Relaxed point defects in WZr3N6 (Ia-3)

Each is one defect in a periodic cell, named by the atoms that it adds and removes. Nearby atoms may have rearranged, and its site needn't be the most stable one. Unless it was free, the lattice is the bulk crystal's, which may come from another functional.

W in place of one N atom (N47W9Zr24, charge +1), loosely relaxed in r2SCAN:
80
Lattice="0 0 -9.9948 0 9.9948 0 9.9948 0 0" pbc="T T T"
Zr 7.48 0.402 -9.963
Zr 4.967 2.449 -9.919
Zr 2.535 4.551 -9.913
Zr 9.953 7.503 -9.592
N 8.855 1.659 -8.774
N 1.082 3.417 -8.836
N 1.612 6.209 -8.82
N 6.173 6.746 -8.764
N 3.767 8.146 -8.828
N 8.409 8.792 -8.84
N 3.496 1.224 -8.702
N 6.421 3.67 -8.745
N 6.188 1.066 -8.366
N 3.741 3.84 -8.352
N 8.761 6.139 -8.326
N 1.227 8.842 -8.275
W 2.424 7.517 -7.588
Zr 4.687 9.664 -7.603
W 7.621 2.417 -7.454
W 2.202 2.54 -7.493
Zr 0.363 5.041 -7.465
Zr 5.365 5.148 -7.456
W 7.464 7.402 -7.524
Zr 9.579 9.942 -7.477
W 4.907 2.398 -7.372
N 1.257 1.133 -6.616
N 8.771 3.855 -6.596
N 6.266 8.802 -6.593
N 3.778 6.124 -6.541
N 1.108 6.566 -6.163
N 8.91 8.426 -6.158
N 3.385 8.755 -6.169
N 8.329 1.224 -6.122
N 5.978 3.559 -6.079
N 1.601 3.755 -6.136
N 6.73 6.252 -6.142
Zr 9.975 2.512 -5.353
Zr 4.958 7.492 -5.346
Zr 2.531 0.278 -4.954
Zr 7.441 4.59 -4.986
Zr 2.515 5.421 -4.993
Zr 7.479 9.523 -5.03
Zr 0 7.491 -4.593
Zr 4.988 2.509 -4.482
N 6.748 1.183 -3.85
N 3.316 3.766 -3.862
N 1.589 8.786 -3.855
N 1.16 1.638 -3.781
N 8.837 3.33 -3.764
N 8.329 6.2 -3.822
N 6.172 8.296 -3.767
N 3.802 6.682 -3.741
N 3.84 1.022 -3.541
N 1.186 6.166 -3.252
N 8.78 8.819 -3.252
N 6.206 3.788 -3.23
W 7.493 2.398 -2.614
Zr 0.458 0.023 -2.457
W 2.33 2.627 -2.539
Zr 4.585 5.014 -2.494
Zr 9.479 5.018 -2.455
W 7.577 7.589 -2.491
Zr 5.373 9.932 -2.525
W 2.418 7.381 -2.422
N 1.163 3.843 -1.738
N 8.808 1.131 -1.639
N 3.806 8.882 -1.567
N 6.148 6.04 -1.53
N 6.163 1.531 -1.305
N 3.775 3.407 -1.288
N 8.795 6.623 -1.158
N 1.166 8.385 -1.161
N 1.706 1.244 -1.148
N 8.368 3.788 -1.079
N 3.264 6.217 -1.141
N 6.671 8.731 -1.141
Zr 5.011 7.48 -0.47
Zr 9.925 2.493 -0.42
Zr 7.453 5.32 -0.001
Zr 2.533 9.643 -0.012

W in place of one N atom (N47W9Zr24, charge +3), loosely relaxed in r2SCAN:
80
Lattice="0 0 -9.9948 0 9.9948 0 9.9948 0 0" pbc="T T T"
Zr 4.985 2.474 -9.897
Zr 2.543 4.532 -9.922
Zr 9.964 7.502 -9.599
N 8.884 1.647 -8.8
N 1.077 3.385 -8.838
N 1.621 6.185 -8.825
N 6.179 6.761 -8.757
N 3.772 8.169 -8.825
N 8.398 8.796 -8.834
N 3.53 1.218 -8.721
N 6.47 3.692 -8.719
N 3.751 3.832 -8.32
N 8.766 6.152 -8.308
N 1.231 8.821 -8.287
N 6.219 1.131 -8.24
W 7.746 2.444 -7.594
W 2.442 7.475 -7.582
Zr 4.684 9.663 -7.604
W 2.191 2.531 -7.499
Zr 0.361 5.065 -7.467
Zr 5.373 5.185 -7.478
W 7.48 7.434 -7.521
Zr 9.591 9.893 -7.449
W 4.869 2.42 -7.328
N 1.253 1.127 -6.63
N 8.732 3.83 -6.646
N 3.766 6.152 -6.557
N 6.27 8.819 -6.571
N 8.331 1.222 -6.163
N 1.11 6.579 -6.177
N 3.407 8.782 -6.177
N 5.909 3.508 -6.053
N 1.605 3.745 -6.147
N 6.7 6.235 -6.14
N 8.901 8.405 -6.149
Zr 9.955 2.484 -5.352
Zr 4.965 7.509 -5.345
Zr 2.518 0.276 -4.959
Zr 7.416 4.59 -4.951
Zr 2.504 5.427 -4.977
Zr 7.492 9.547 -5.027
Zr 0.016 7.491 -4.584
Zr 4.959 2.524 -4.405
N 1.564 8.797 -3.88
N 6.734 1.193 -3.838
N 1.144 1.648 -3.79
N 8.817 3.342 -3.784
N 3.319 3.783 -3.846
N 8.291 6.201 -3.81
N 6.17 8.303 -3.752
N 3.804 6.68 -3.737
N 3.8 1.033 -3.501
N 1.187 6.166 -3.279
N 6.211 3.807 -3.247
N 8.771 8.816 -3.246
W 7.508 2.394 -2.597
W 2.335 2.586 -2.546
Zr 4.578 5.02 -2.471
Zr 9.499 5.024 -2.457
W 7.569 7.566 -2.526
Zr 5.359 9.925 -2.517
Zr 0.459 9.986 -2.469
W 2.453 7.381 -2.409
N 1.175 3.842 -1.742
N 8.797 1.12 -1.62
N 3.786 8.849 -1.599
N 6.143 6.036 -1.516
N 6.16 1.536 -1.294
N 3.783 3.393 -1.282
N 1.695 1.239 -1.162
N 8.798 6.619 -1.166
N 1.156 8.388 -1.168
N 8.375 3.788 -1.097
N 3.241 6.206 -1.137
N 6.64 8.745 -1.12
Zr 9.969 2.52 -0.475
Zr 5.014 7.477 -0.463
Zr 7.479 0.365 -0.043
Zr 7.465 5.332 -0.005
Zr 2.527 9.635 -0.002

W in place of one N atom (N47W9Zr24, charge +5), loosely relaxed in r2SCAN:
80
Lattice="0 0 -9.9948 0 9.9948 0 9.9948 0 0" pbc="T T T"
Zr 2.498 9.617 -9.98
Zr 2.535 4.516 -9.947
Zr 7.583 5.418 -9.855
Zr 0.007 7.536 -9.59
N 3.761 8.153 -8.892
N 8.861 1.633 -8.779
N 1.088 3.373 -8.824
N 1.638 6.18 -8.827
N 8.403 8.795 -8.806
N 6.223 6.883 -8.696
N 6.564 3.752 -8.596
N 3.46 1.147 -8.385
N 3.813 3.871 -8.393
N 6.243 1.069 -8.318
N 1.237 8.824 -8.293
N 8.814 6.195 -8.224
W 4.94 2.422 -7.706
Zr 4.732 9.554 -7.684
W 2.225 2.533 -7.523
W 7.756 2.464 -7.512
Zr 0.385 5.044 -7.45
Zr 5.372 5.266 -7.483
W 2.422 7.428 -7.544
W 7.566 7.503 -7.466
Zr 9.627 9.94 -7.45
N 1.247 1.167 -6.603
N 8.765 3.852 -6.596
N 3.746 6.163 -6.576
N 6.281 8.83 -6.511
N 5.925 3.375 -6.178
N 1.118 6.629 -6.207
N 3.44 8.785 -6.23
N 8.367 1.245 -6.126
N 1.645 3.776 -6.145
N 6.66 6.217 -6.104
N 8.91 8.437 -6.149
Zr 0.03 2.502 -5.344
Zr 4.975 7.522 -5.331
Zr 2.482 0.216 -4.974
Zr 7.371 4.584 -4.981
Zr 2.448 5.422 -4.977
Zr 7.499 9.592 -5.033
Zr 0.024 7.478 -4.578
Zr 4.964 2.496 -4.504
N 3.278 3.741 -3.857
N 1.532 8.79 -3.869
N 6.7 1.2 -3.847
N 1.154 1.635 -3.765
N 8.798 3.356 -3.761
N 8.244 6.23 -3.791
N 3.783 6.69 -3.752
N 6.189 8.279 -3.731
N 3.846 0.948 -3.646
N 1.129 6.122 -3.352
N 6.131 3.791 -3.261
N 8.795 8.88 -3.264
W 7.607 2.351 -2.653
Zr 4.474 5.009 -2.598
W 7.631 7.678 -2.574
Zr 0.484 0.03 -2.459
W 2.301 2.626 -2.494
Zr 9.454 5.069 -2.461
Zr 5.324 9.926 -2.504
W 2.503 7.447 -2.406
N 8.784 1.143 -1.656
N 1.119 3.831 -1.717
N 3.743 8.783 -1.638
N 6.128 1.464 -1.269
N 3.739 3.321 -1.281
N 3.104 6.178 -1.196
N 1.688 1.254 -1.109
N 8.201 3.746 -1.056
N 8.741 6.621 -1.146
N 1.145 8.419 -1.148
N 6.603 8.619 -1.111
N 5.774 5.429 -0.963
Zr 5.62 3.224 -0.456
Zr 9.92 2.51 -0.425
Zr 4.97 7.335 -0.417
Zr 7.434 0.329 -0.004

W in place of one N atom (N47W9Zr24, charge +7), loosely relaxed in r2SCAN:
80
Lattice="0 0 -9.9948 0 9.9948 0 9.9948 0 0" pbc="T T T"
Zr 2.521 4.524 -9.988
Zr 7.586 5.421 -9.861
Zr 0.013 7.533 -9.598
N 3.757 8.155 -8.918
N 8.879 1.61 -8.774
N 1.101 3.376 -8.803
N 1.636 6.18 -8.835
N 8.385 8.796 -8.804
N 6.218 6.926 -8.702
N 6.541 3.765 -8.586
N 3.86 3.829 -8.475
N 6.215 1.139 -8.363
N 1.232 8.83 -8.316
N 8.808 6.203 -8.225
N 3.499 1.172 -8.098
W 4.965 2.489 -7.701
Zr 4.773 9.501 -7.732
W 2.189 2.539 -7.468
W 7.809 2.454 -7.501
Zr 0.382 5.059 -7.468
Zr 5.384 5.338 -7.527
W 2.427 7.413 -7.53
W 7.603 7.539 -7.492
Zr 9.645 9.932 -7.455
N 1.214 1.181 -6.564
N 8.728 3.858 -6.61
N 3.73 6.161 -6.605
N 6.279 8.843 -6.505
N 3.459 8.791 -6.259
N 5.892 3.223 -6.168
N 1.117 6.642 -6.221
N 8.903 8.434 -6.157
N 8.339 1.245 -6.138
N 1.594 3.782 -6.117
N 6.624 6.192 -6.109
Zr 0.02 2.509 -5.297
Zr 4.983 7.52 -5.335
Zr 2.468 0.19 -4.98
Zr 2.441 5.416 -4.978
Zr 7.501 9.582 -5.019
Zr 7.381 4.62 -4.94
Zr 0.019 7.466 -4.581
Zr 4.957 2.513 -4.422
N 1.528 8.78 -3.877
N 6.714 1.2 -3.849
N 1.154 1.624 -3.752
N 3.269 3.754 -3.846
N 8.24 6.224 -3.789
N 3.777 6.688 -3.769
N 3.848 0.949 -3.663
N 8.793 3.373 -3.75
N 6.188 8.27 -3.73
N 1.127 6.11 -3.371
N 8.795 8.869 -3.263
N 6.133 3.798 -3.247
W 7.617 2.33 -2.648
Zr 4.467 5.024 -2.6
W 7.633 7.678 -2.562
Zr 0.48 0.024 -2.463
W 2.309 2.614 -2.482
Zr 9.467 5.068 -2.452
Zr 5.326 9.914 -2.518
W 2.516 7.445 -2.44
N 1.13 3.827 -1.697
N 3.738 8.773 -1.669
N 8.795 1.139 -1.647
N 6.146 1.473 -1.3
N 3.752 3.308 -1.292
N 3.101 6.178 -1.215
N 8.737 6.627 -1.151
N 1.139 8.413 -1.16
N 1.705 1.246 -1.097
N 6.602 8.634 -1.111
N 8.214 3.745 -1.037
N 5.762 5.421 -0.943
Zr 5.65 3.24 -0.491
Zr 9.927 2.51 -0.415
Zr 4.964 7.34 -0.433
Zr 7.443 0.339 -0.038
Zr 2.456 9.57 -0.025

W in place of one N atom (N47W9Zr24, charge -1), loosely relaxed in r2SCAN:
80
Lattice="0 0 -9.9948 0 9.9948 0 9.9948 0 0" pbc="T T T"
Zr 7.53 0.434 -9.984
Zr 2.595 4.557 -9.904
Zr 5.079 2.556 -9.756
Zr 9.96 7.523 -9.618
N 1.089 3.469 -8.856
N 3.736 8.132 -8.864
N 8.412 8.803 -8.867
N 8.83 1.649 -8.787
N 6.776 3.824 -8.848
N 1.62 6.222 -8.835
N 6.193 6.802 -8.805
N 3.44 1.176 -8.673
N 8.786 6.17 -8.354
N 6.149 1.095 -8.338
N 3.832 3.796 -8.34
N 1.215 8.861 -8.281
W 2.363 7.551 -7.602
Zr 4.71 9.584 -7.633
Zr 9.532 0.034 -7.497
W 2.159 2.52 -7.479
W 7.332 2.517 -7.491
Zr 0.354 5.031 -7.465
Zr 5.387 5.102 -7.528
W 7.504 7.41 -7.516
W 4.718 2.227 -7.166
N 1.245 1.116 -6.616
N 6.283 8.782 -6.592
N 8.781 3.917 -6.543
N 3.849 6.064 -6.537
N 6.735 6.224 -6.17
N 1.147 6.589 -6.181
N 8.9 8.414 -6.189
N 3.389 8.719 -6.19
N 8.363 1.239 -6.135
N 5.989 3.503 -6.111
N 1.593 3.764 -6.147
Zr 9.909 2.502 -5.383
Zr 4.988 7.458 -5.372
Zr 7.495 9.597 -5.059
Zr 2.606 0.328 -4.992
Zr 7.482 4.601 -5.016
Zr 2.555 5.412 -5.023
Zr 9.988 7.51 -4.62
Zr 5.017 2.489 -4.429
N 8.375 6.21 -3.868
N 1.654 8.793 -3.862
N 6.772 1.209 -3.801
N 1.2 1.651 -3.794
N 8.847 3.324 -3.755
N 3.333 3.786 -3.842
N 3.833 6.679 -3.759
N 6.18 8.322 -3.776
N 3.863 1.032 -3.505
N 1.209 6.185 -3.277
N 8.798 8.852 -3.312
N 6.226 3.818 -3.214
W 7.499 2.493 -2.578
Zr 0.467 0.059 -2.489
W 2.342 2.636 -2.497
Zr 4.567 5.016 -2.478
Zr 9.515 5.046 -2.484
W 2.405 7.439 -2.483
W 7.527 7.632 -2.528
Zr 5.414 9.986 -2.488
N 1.196 3.874 -1.725
N 8.826 1.123 -1.61
N 6.18 6.119 -1.648
N 3.832 8.904 -1.576
N 6.168 1.576 -1.246
N 3.816 3.338 -1.247
N 3.279 6.212 -1.164
N 8.866 6.656 -1.21
N 1.193 8.403 -1.189
N 6.717 8.749 -1.159
N 1.685 1.264 -1.138
N 8.377 3.814 -1.133
Zr 4.978 7.464 -0.492
Zr 9.911 2.512 -0.392
Zr 7.483 5.434 -0.054
Zr 2.567 9.667 -0.02

W in place of one N atom (N47W9Zr24, charge +2, atomic moments summing to 0.8 μB), loosely relaxed in r2SCAN:
80
Lattice="0 0 -9.9948 0 9.9948 0 9.9948 0 0" pbc="T T T"
Zr 7.475 0.383 -9.989
Zr 4.972 2.456 -9.905
Zr 2.538 4.552 -9.919
Zr 9.957 7.503 -9.596
N 8.872 1.655 -8.792
N 1.079 3.402 -8.841
N 1.613 6.198 -8.822
N 6.179 6.751 -8.762
N 3.766 8.152 -8.825
N 8.406 8.797 -8.839
N 3.507 1.227 -8.699
N 6.445 3.669 -8.722
N 6.206 1.085 -8.318
N 3.747 3.84 -8.34
N 8.765 6.147 -8.316
N 1.227 8.832 -8.275
W 2.422 7.511 -7.577
Zr 4.685 9.66 -7.606
W 7.705 2.445 -7.543
W 2.195 2.528 -7.509
Zr 0.37 5.053 -7.467
Zr 5.368 5.167 -7.465
W 7.469 7.414 -7.518
Zr 9.579 9.919 -7.462
W 4.904 2.418 -7.359
N 1.252 1.128 -6.626
N 8.745 3.843 -6.626
N 6.267 8.81 -6.581
N 3.777 6.129 -6.542
N 8.318 1.224 -6.151
N 1.111 6.571 -6.165
N 8.908 8.415 -6.154
N 3.388 8.762 -6.173
N 5.931 3.545 -6.056
N 1.599 3.747 -6.143
N 6.721 6.246 -6.141
Zr 9.967 2.496 -5.352
Zr 4.961 7.497 -5.345
Zr 2.526 0.279 -4.955
Zr 7.42 4.59 -4.959
Zr 2.516 5.414 -4.994
Zr 7.488 9.533 -5.024
Zr 9.993 7.486 -4.588
Zr 4.975 2.526 -4.435
N 3.317 3.773 -3.851
N 1.588 8.783 -3.858
N 6.741 1.189 -3.846
N 1.152 1.636 -3.785
N 8.825 3.336 -3.778
N 8.318 6.198 -3.822
N 6.171 8.297 -3.76
N 3.8 6.682 -3.739
N 3.825 1.021 -3.528
N 1.188 6.163 -3.256
N 8.778 8.817 -3.253
N 6.209 3.8 -3.231
W 7.498 2.388 -2.601
Zr 0.457 0.006 -2.462
W 2.332 2.608 -2.53
Zr 4.581 5.022 -2.484
Zr 9.48 5.019 -2.46
W 7.564 7.585 -2.499
Zr 5.365 9.927 -2.523
W 2.422 7.378 -2.431
N 1.165 3.843 -1.742
N 8.803 1.128 -1.632
N 3.804 8.878 -1.567
N 6.152 6.048 -1.532
N 6.161 1.536 -1.301
N 3.773 3.396 -1.285
N 1.705 1.244 -1.153
N 8.799 6.621 -1.161
N 1.166 8.387 -1.162
N 8.369 3.787 -1.085
N 3.261 6.215 -1.14
N 6.668 8.735 -1.137
Zr 9.947 2.506 -0.452
Zr 5.005 7.481 -0.464
Zr 7.464 5.337 -0.009
Zr 2.534 9.634 -0.01

W in place of one N atom (N47W9Zr24, charge +4, atomic moments summing to 0.8 μB), loosely relaxed in r2SCAN:
80
Lattice="0 0 -9.9948 0 9.9948 0 9.9948 0 0" pbc="T T T"
Zr 7.436 0.328 -9.992
Zr 2.498 9.613 -9.973
Zr 2.527 4.51 -9.947
Zr 7.579 5.412 -9.844
Zr 0.012 7.533 -9.584
N 3.769 8.161 -8.895
N 8.863 1.631 -8.782
N 1.086 3.367 -8.833
N 1.669 6.184 -8.821
N 8.413 8.795 -8.812
N 6.229 6.876 -8.699
N 6.578 3.759 -8.593
N 3.458 1.146 -8.398
N 3.815 3.879 -8.42
N 6.241 1.067 -8.337
N 1.238 8.83 -8.293
N 8.818 6.199 -8.21
W 4.955 2.419 -7.703
Zr 4.726 9.558 -7.681
W 2.244 2.519 -7.527
W 7.759 2.462 -7.505
Zr 0.399 5.024 -7.469
Zr 5.368 5.25 -7.473
W 2.406 7.428 -7.518
W 7.557 7.495 -7.459
Zr 9.627 9.939 -7.451
N 1.252 1.167 -6.601
N 8.768 3.853 -6.605
N 3.743 6.163 -6.567
N 6.283 8.836 -6.513
N 5.924 3.407 -6.177
N 1.116 6.636 -6.205
N 3.447 8.792 -6.219
N 8.371 1.242 -6.121
N 1.632 3.78 -6.137
N 6.664 6.232 -6.101
N 8.914 8.443 -6.144
Zr 0.037 2.508 -5.346
Zr 4.976 7.524 -5.33
Zr 2.482 0.221 -4.97
Zr 7.366 4.584 -4.984
Zr 2.439 5.411 -4.981
Zr 7.498 9.598 -5.033
Zr 0.023 7.482 -4.575
Zr 4.966 2.497 -4.521
N 3.275 3.733 -3.863
N 1.532 8.789 -3.867
N 6.692 1.205 -3.846
N 1.148 1.627 -3.767
N 8.797 3.357 -3.763
N 8.239 6.237 -3.789
N 3.786 6.682 -3.753
N 6.187 8.285 -3.731
N 3.847 0.949 -3.643
N 1.122 6.116 -3.356
N 6.129 3.815 -3.291
N 8.795 8.883 -3.259
W 7.606 2.359 -2.644
Zr 4.477 4.996 -2.601
W 7.634 7.681 -2.569
Zr 0.488 0.033 -2.455
W 2.303 2.626 -2.491
Zr 9.448 5.072 -2.462
Zr 5.328 9.933 -2.508
W 2.514 7.446 -2.407
N 8.786 1.146 -1.665
N 1.108 3.824 -1.734
N 3.743 8.781 -1.646
N 6.128 1.467 -1.268
N 3.74 3.31 -1.294
N 3.101 6.174 -1.202
N 1.69 1.249 -1.108
N 8.184 3.741 -1.063
N 8.734 6.623 -1.14
N 1.145 8.412 -1.147
N 6.597 8.618 -1.112
N 5.764 5.416 -0.954
Zr 9.917 2.517 -0.42
Zr 5.602 3.215 -0.427
Zr 4.965 7.333 -0.412

W in place of one N atom (N47W9Zr24, charge +6, atomic moments summing to 0.7 μB), loosely relaxed in r2SCAN:
80
Lattice="0 0 -9.9948 0 9.9948 0 9.9948 0 0" pbc="T T T"
Zr 2.533 4.517 -9.964
Zr 7.585 5.419 -9.856
Zr 0.006 7.537 -9.593
N 3.764 8.156 -8.898
N 8.869 1.627 -8.778
N 1.09 3.374 -8.817
N 1.642 6.181 -8.829
N 8.398 8.795 -8.808
N 6.221 6.891 -8.695
N 6.554 3.752 -8.597
N 3.821 3.854 -8.405
N 6.228 1.107 -8.336
N 3.46 1.165 -8.307
N 1.237 8.825 -8.297
N 8.814 6.198 -8.225
W 4.944 2.442 -7.707
Zr 4.74 9.539 -7.701
W 2.192 2.527 -7.502
W 7.793 2.466 -7.506
Zr 0.389 5.056 -7.458
Zr 5.38 5.281 -7.492
W 2.423 7.425 -7.542
W 7.573 7.509 -7.471
Zr 9.627 9.929 -7.454
N 1.23 1.168 -6.585
N 8.75 3.856 -6.608
N 3.746 6.165 -6.583
N 6.28 8.837 -6.513
N 5.908 3.343 -6.179
N 1.121 6.636 -6.212
N 8.906 8.434 -6.151
N 3.449 8.795 -6.238
N 8.352 1.248 -6.135
N 1.618 3.777 -6.132
N 6.656 6.214 -6.106
Zr 0.029 2.504 -5.318
Zr 4.976 7.524 -5.333
Zr 2.477 0.206 -4.967
Zr 7.371 4.598 -4.962
Zr 2.45 5.422 -4.979
Zr 7.499 9.586 -5.029
Zr 0.022 7.474 -4.578
Zr 4.961 2.503 -4.481
N 6.705 1.2 -3.853
N 3.275 3.746 -3.853
N 1.531 8.785 -3.869
N 1.152 1.629 -3.758
N 8.795 3.364 -3.759
N 8.242 6.226 -3.79
N 3.783 6.69 -3.756
N 6.19 8.277 -3.731
N 3.845 0.952 -3.644
N 1.131 6.119 -3.358
N 6.13 3.79 -3.257
N 8.795 8.874 -3.263
W 7.61 2.339 -2.655
Zr 4.471 5.016 -2.6
W 7.632 7.676 -2.57
Zr 0.482 0.025 -2.457
W 2.311 2.621 -2.488
Zr 9.461 5.07 -2.456
Zr 5.323 9.92 -2.512
W 2.507 7.444 -2.417
N 8.788 1.139 -1.653
N 1.128 3.829 -1.708
N 3.741 8.779 -1.646
N 6.14 1.463 -1.285
N 3.749 3.313 -1.282
N 3.104 6.176 -1.201
N 1.694 1.25 -1.105
N 8.204 3.744 -1.052
N 8.741 6.622 -1.147
N 1.145 8.418 -1.15
N 6.602 8.623 -1.11
N 5.769 5.424 -0.955
Zr 5.646 3.228 -0.477
Zr 9.923 2.509 -0.428
Zr 4.969 7.336 -0.421
Zr 7.439 0.326 -0.021
Zr 2.484 9.603 -0.001

W in place of one N atom (N47W9Zr24, charge +8, atomic moments summing to 0.8 μB), loosely relaxed in r2SCAN:
80
Lattice="0 0 -9.9948 0 9.9948 0 9.9948 0 0" pbc="T T T"
Zr 7.561 5.373 -9.917
Zr 9.969 7.496 -9.66
N 1.634 6.166 -8.877
N 3.781 8.217 -8.899
N 8.402 8.786 -8.875
N 8.808 1.615 -8.831
N 5.829 1.132 -8.688
N 1.138 3.325 -8.748
N 6.244 6.922 -8.744
N 6.666 3.789 -8.578
N 3.878 3.571 -8.461
N 1.221 8.818 -8.357
N 8.809 6.182 -8.261
Zr 5.393 5.345 -7.551
W 2.394 7.508 -7.577
Zr 4.696 9.567 -7.589
W 5.131 2.474 -7.525
W 7.875 2.61 -7.525
Zr 0.412 5.099 -7.499
W 7.606 7.478 -7.541
Zr 9.58 9.95 -7.528
W 2.21 2.632 -7.362
N 1.217 1.193 -6.706
N 8.819 3.912 -6.565
N 3.766 6.119 -6.616
N 6.215 8.874 -6.56
N 3.919 1.486 -6.445
N 8.341 1.287 -6.176
N 6.656 6.247 -6.163
N 1.141 6.628 -6.249
N 8.872 8.461 -6.204
N 3.335 8.713 -6.221
N 5.94 3.488 -6.104
N 1.619 3.78 -6.094
Zr 4.978 7.488 -5.362
Zr 9.953 2.479 -5.279
Zr 7.478 9.616 -5.074
Zr 2.514 0.296 -4.995
Zr 2.494 5.448 -4.999
Zr 7.381 4.66 -4.925
Zr 0.036 7.501 -4.645
Zr 4.972 2.486 -4.451
N 6.664 1.211 -3.879
N 3.256 3.754 -3.853
N 1.551 8.787 -3.919
N 1.141 1.613 -3.794
N 8.797 3.381 -3.77
N 8.292 6.251 -3.817
N 3.823 6.644 -3.786
N 6.201 8.272 -3.783
N 3.756 1.048 -3.473
N 1.151 6.124 -3.397
N 6.145 3.835 -3.281
N 8.792 8.899 -3.339
W 7.599 2.355 -2.635
Zr 4.501 4.97 -2.571
W 7.649 7.683 -2.633
Zr 0.458 0.011 -2.528
W 2.382 2.566 -2.538
Zr 9.504 5.042 -2.465
W 2.489 7.375 -2.524
Zr 5.315 9.889 -2.542
N 8.774 1.122 -1.681
N 1.156 3.811 -1.662
N 3.751 8.729 -1.701
N 6.142 1.478 -1.364
N 3.748 3.261 -1.299
N 3.071 6.15 -1.235
N 8.722 6.6 -1.194
N 1.116 8.363 -1.234
N 6.582 8.598 -1.16
N 1.668 1.19 -1.108
N 8.212 3.722 -1.103
N 5.647 5.314 -0.794
Zr 9.939 2.45 -0.444
Zr 4.934 7.338 -0.421
Zr 5.567 3.106 -0.344
Zr 2.43 9.469 -0.183
Zr 7.402 0.281 -0.102
Zr 2.503 4.495 -0.038

W in place of one Zr atom (N48W9Zr23, charge +2), loosely relaxed in r2SCAN:
80
Lattice="0 0 -9.9948 0 9.9948 0 9.9948 0 0" pbc="T T T"
Zr 2.571 9.579 -9.974
Zr 0.009 7.536 -9.658
Zr 4.941 2.455 -9.586
N 8.378 8.774 -8.859
N 3.408 1.174 -8.757
N 8.792 1.695 -8.76
N 1.133 3.305 -8.779
N 6.646 3.761 -8.837
N 1.661 6.193 -8.821
N 6.181 6.649 -8.806
N 4.04 8.555 -8.759
N 3.757 3.839 -8.342
N 8.788 6.146 -8.341
N 1.256 8.81 -8.328
N 6.154 1.148 -8.203
W 7.362 2.428 -7.584
W 2.388 2.579 -7.607
W 7.586 7.375 -7.588
Zr 0.382 4.93 -7.461
Zr 5.398 4.995 -7.491
W 2.306 7.361 -7.466
Zr 9.583 9.986 -7.472
W 4.539 9.872 -7.396
N 1.233 1.16 -6.654
N 6.075 8.98 -6.677
N 3.76 6.167 -6.645
N 8.841 3.921 -6.542
N 4.025 1.436 -6.216
N 6.14 3.411 -6.199
N 1.713 3.78 -6.193
N 6.648 6.271 -6.182
N 1.117 6.658 -6.217
N 8.799 8.343 -6.224
N 3.367 8.83 -6.2
N 8.367 1.209 -6.13
Zr 4.976 7.522 -5.455
Zr 9.96 2.478 -5.427
Zr 2.539 0.466 -5.05
Zr 7.536 4.625 -5.041
Zr 7.509 9.61 -5.017
Zr 2.544 5.389 -4.941
Zr 4.985 2.507 -4.625
Zr 9.897 7.484 -4.552
N 3.424 3.824 -3.891
N 8.389 6.187 -3.872
N 1.713 8.803 -3.86
N 6.65 1.226 -3.822
N 1.165 1.675 -3.773
N 8.816 3.276 -3.764
N 3.844 6.699 -3.785
N 6.16 8.319 -3.8
N 8.793 8.872 -3.397
N 3.785 1.175 -3.34
N 6.228 3.845 -3.287
N 1.229 6.182 -3.341
W 7.423 2.583 -2.61
W 2.477 7.591 -2.629
Zr 5.405 0.035 -2.471
W 2.447 2.396 -2.483
Zr 4.55 4.994 -2.475
Zr 9.592 5.012 -2.473
W 7.379 7.532 -2.507
Zr 0.381 9.993 -2.479
N 6.224 6.16 -1.703
N 1.206 3.841 -1.649
N 3.805 8.848 -1.638
N 8.842 1.07 -1.538
N 1.729 1.224 -1.154
N 6.12 1.57 -1.16
N 3.866 3.36 -1.206
N 8.866 6.6 -1.203
N 1.167 8.389 -1.222
N 6.711 8.754 -1.185
N 8.335 3.769 -1.147
N 3.419 6.19 -1.094
Zr 9.921 2.491 -0.449
Zr 4.974 7.488 -0.406
Zr 2.54 4.59 -0.093
Zr 7.49 5.394 -0.072
Zr 7.526 0.41 -0.027
